Relaxed structures: R3m KBrO3(11-20) on P-3m1 CaMg2As2(0001)

3 cells of KBrO3(11-20) on 5 of CaMg2As2(0001), with [1-10-1] along [11-20]; the film is strained by +1.0% and −1.3% in the plane and +0.3% along its normal. The learned potential PET-MAD placed the film on the substrate, for up to three pairs of terminations. DFT then relaxed up to 6 Å on each side of the interface, with the rest of the substrate held and the rest of the film rigid, and the same atoms of each slab alone.

The interface (30 As, 21 Br, 15 Ca, 21 K, 30 Mg and 63 O atoms), relaxed in r2SCAN+rVV10:
180
Lattice="4.3354 0 0 -2.1677 18.773 0 0 0 56" pbc="T T F"
Mg 2.165 1.256 7.473
Mg -0.003 5.011 7.473
Mg 2.165 8.765 7.473
Mg -0.003 12.52 7.473
Mg 2.165 16.274 7.473
As -0.002 2.506 8.092
As 2.166 6.261 8.092
As -0.002 10.015 8.092
As 2.166 13.77 8.092
As -0.002 17.525 8.092
Ca 0.003 0.004 9.926
Ca 2.171 3.759 9.926
Ca 0.004 7.513 9.926
Ca 2.171 11.268 9.926
Ca 0.003 15.023 9.926
As 2.168 1.251 11.674
As 0 5.006 11.674
As 2.168 8.76 11.674
As 0 12.515 11.674
As 2.168 16.269 11.674
Mg 0 2.503 12.492
Mg 2.168 6.258 12.492
Mg 0 10.012 12.492
Mg 2.168 13.767 12.492
Mg 0 17.521 12.492
Mg 2.168 1.252 14.394
Mg 0 5.006 14.394
Mg 2.168 8.761 14.394
Mg 0 12.515 14.394
Mg 2.168 16.27 14.394
As 0 2.503 15.213
As 2.168 6.258 15.213
As 0 10.012 15.213
As 2.168 13.767 15.213
As 0 17.521 15.213
Ca 0 0 16.993
Ca 2.168 3.755 16.993
Ca 0 7.509 16.993
Ca 2.168 11.264 16.993
Ca 0 15.018 16.993
As 2.168 1.252 18.773
As 0 5.006 18.773
As 2.168 8.761 18.773
As 0 12.515 18.773
As 2.168 16.27 18.773
Mg 0 2.503 19.591
Mg 2.168 6.258 19.591
Mg 0 10.012 19.591
Mg 2.168 13.767 19.591
Mg 0 17.521 19.591
Mg 2.168 1.252 21.494
Mg 0 5.006 21.494
Mg 2.168 8.761 21.494
Mg 0 12.515 21.494
Mg 2.168 16.27 21.494
As 0.006 2.503 22.32
As 2.17 6.26 22.309
As -0.005 10.002 22.304
As 2.167 13.781 22.316
As 0.008 17.517 22.328
Ca 2.143 11.285 24.036
Ca 2.19 3.812 24.086
Ca 0.006 7.469 24.083
Ca -2.133 18.735 24.084
Ca 0.009 15.019 24.157
As 2.199 1.309 25.779
As -0.057 12.472 25.832
As 2.136 8.758 25.877
As 0.05 5.02 25.964
As 2.275 16.258 26.074
Mg -0.033 9.989 26.399
Mg 0.036 2.52 26.554
Mg 2.119 13.671 26.641
Mg 2.223 6.289 26.675
Mg 0.146 17.597 26.663
O 0.611 18.428 28.504
O -0.169 2.048 28.575
O 1.789 13.273 28.628
O 2.35 6.547 28.701
Br 2.627 1.336 28.823
Br 2.178 8.085 29.419
O -0.633 8.737 29.476
K 0.115 4.993 29.602
K -0.51 11.674 29.705
Br 1.531 14.582 29.664
K -1.525 17.759 29.888
O -1.279 15.123 29.981
O 2.701 1.162 30.527
O 1.907 7.579 30.98
O 1.104 13.768 31.046
O 1.535 10.565 31.237
O 2.23 4.177 31.262
O 0.702 16.789 31.293
K 0.488 2.249 32.454
Br 2.37 5.263 32.525
O -0.345 5.644 32.506
K -0.215 8.537 32.514
Br 1.661 11.567 32.563
O -1.053 11.955 32.587
Br 0.872 17.835 32.569
O -1.844 18.247 32.569
K -0.944 14.786 32.672
O 2.199 4.302 33.878
O 1.477 10.56 33.878
O 0.754 16.818 33.878
O 2.56 1.174 34.203
O 1.838 7.431 34.203
O 1.115 13.689 34.203
Br 2.721 2.194 35.52
O 0.014 2.581 35.52
K 0.106 5.423 35.52
Br 1.999 8.452 35.52
O -0.708 8.839 35.52
K -0.617 11.681 35.52
Br 1.276 14.709 35.52
O -1.431 15.097 35.52
K -1.339 17.938 35.52
O 2.561 1.173 36.837
O 1.838 7.431 36.837
O 1.115 13.689 36.837
O 2.199 4.302 37.163
O 1.476 10.56 37.163
O 0.754 16.818 37.163
K 0.467 2.294 38.48
Br 2.36 5.323 38.48
O -0.347 5.71 38.48
K -0.255 8.552 38.48
Br 1.638 11.581 38.48
O -1.07 11.968 38.48
K -0.978 14.81 38.48
Br 0.915 17.838 38.48
O -1.792 18.226 38.48
O 2.199 4.302 39.797
O 1.477 10.56 39.797
O 0.754 16.818 39.797
O 2.56 1.174 40.122
O 1.838 7.431 40.122
O 1.115 13.689 40.122
Br 2.721 2.194 41.439
O 0.014 2.581 41.439
K 0.106 5.423 41.439
Br 1.999 8.452 41.439
O -0.708 8.839 41.439
K -0.617 11.681 41.439
Br 1.276 14.709 41.439
O -1.431 15.097 41.439
K -1.339 17.938 41.439
O 2.561 1.173 42.756
O 1.838 7.431 42.756
O 1.115 13.689 42.756
O 2.199 4.302 43.082
O 1.476 10.56 43.082
O 0.754 16.818 43.082
K 0.481 2.286 44.437
Br 2.362 5.306 44.402
O -0.353 5.704 44.397
K -0.241 8.544 44.437
Br 1.64 11.564 44.402
O -1.076 11.962 44.397
K -0.964 14.802 44.437
Br 0.917 17.822 44.402
O -1.798 18.22 44.397
O 2.224 4.283 45.711
O 1.502 10.54 45.711
O 0.779 16.798 45.711
O 2.542 1.257 46.017
O 1.82 7.515 46.017
O 1.097 13.773 46.017
K 0.14 5.313 47.236
K -0.583 11.571 47.236
K -1.305 17.828 47.236
O 0.043 2.522 47.407
O -0.68 8.78 47.407
O -1.403 15.037 47.407
Br 2.866 1.844 47.543
Br 2.143 8.102 47.543
Br 1.421 14.36 47.543
O 3.069 0.453 48.426
O 2.347 6.711 48.426
O 1.624 12.969 48.426

The strained slab of R3m KBrO3(11-20) alone (21 Br, 21 K and 63 O atoms), relaxed in r2SCAN+rVV10:
105
Lattice="4.3354 0 0 -2.1677 18.773 0 0 0 33.6" pbc="T T F"
O 3.133 0.434 6.878
O 2.411 6.692 6.879
O 1.688 12.949 6.878
Br 2.968 1.817 7.774
Br 2.246 8.074 7.774
Br 1.523 14.332 7.774
O 0.16 2.463 7.891
O -0.563 8.721 7.891
O -1.286 14.978 7.891
K 0.227 5.269 8.058
K -0.496 11.526 8.058
K -1.218 17.784 8.058
O 2.652 1.222 9.296
O 1.929 7.479 9.296
O 1.206 13.737 9.296
O 2.319 4.257 9.572
O 1.597 10.515 9.572
O 0.874 16.772 9.572
K 0.575 2.268 10.864
Br 2.461 5.281 10.881
O -0.253 5.671 10.879
K -0.148 8.525 10.864
Br 1.738 11.539 10.881
O -0.976 11.928 10.879
K -0.871 14.783 10.864
Br 1.015 17.797 10.881
O -1.699 18.186 10.879
O 2.299 4.276 12.199
O 1.576 10.534 12.199
O 0.854 16.791 12.199
O 2.66 1.147 12.525
O 1.938 7.405 12.525
O 1.215 13.663 12.525
Br 2.821 2.168 13.842
O 0.114 2.555 13.842
K 0.206 5.397 13.842
Br 2.099 8.426 13.842
O -0.609 8.813 13.842
K -0.517 11.654 13.842
Br 1.376 14.683 13.842
O -1.331 15.07 13.842
K -1.239 17.912 13.842
O 2.66 1.147 15.159
O 1.938 7.405 15.159
O 1.215 13.663 15.159
O 2.299 4.276 15.484
O 1.576 10.534 15.484
O 0.854 16.791 15.484
K 0.567 2.268 16.801
Br 2.46 5.297 16.801
O -0.247 5.684 16.801
K -0.156 8.526 16.801
Br 1.737 11.555 16.801
O -0.97 11.942 16.801
K -0.878 14.783 16.801
Br 1.015 17.812 16.801
O -1.692 18.199 16.801
O 2.299 4.276 18.118
O 1.576 10.534 18.118
O 0.854 16.791 18.118
O 2.66 1.147 18.444
O 1.938 7.405 18.444
O 1.215 13.663 18.444
Br 2.821 2.168 19.761
O 0.114 2.555 19.761
K 0.206 5.397 19.761
Br 2.099 8.426 19.761
O -0.609 8.813 19.761
K -0.517 11.654 19.761
Br 1.376 14.683 19.761
O -1.331 15.07 19.761
K -1.239 17.912 19.761
O 2.66 1.147 21.078
O 1.938 7.405 21.078
O 1.215 13.663 21.078
O 2.299 4.276 21.403
O 1.576 10.534 21.403
O 0.854 16.791 21.403
Br 2.462 5.28 22.723
O -0.253 5.678 22.718
Br 1.739 11.538 22.723
O -0.976 11.936 22.718
Br 1.017 17.795 22.723
O -1.698 18.193 22.718
K 0.581 2.26 22.759
K -0.141 8.518 22.759
K -0.864 14.775 22.759
O 2.324 4.256 24.033
O 1.601 10.514 24.033
O 0.879 16.772 24.033
O 2.642 1.231 24.338
O 1.919 7.489 24.338
O 1.197 13.747 24.338
K 0.24 5.287 25.558
K -0.483 11.544 25.558
K -1.206 17.802 25.558
O 0.142 2.496 25.729
O -0.58 8.754 25.729
O -1.303 15.011 25.729
Br 2.966 1.818 25.864
Br 2.243 8.076 25.864
Br 1.52 14.333 25.864
O 3.169 0.427 26.747
O 2.446 6.685 26.747
O 1.724 12.942 26.747
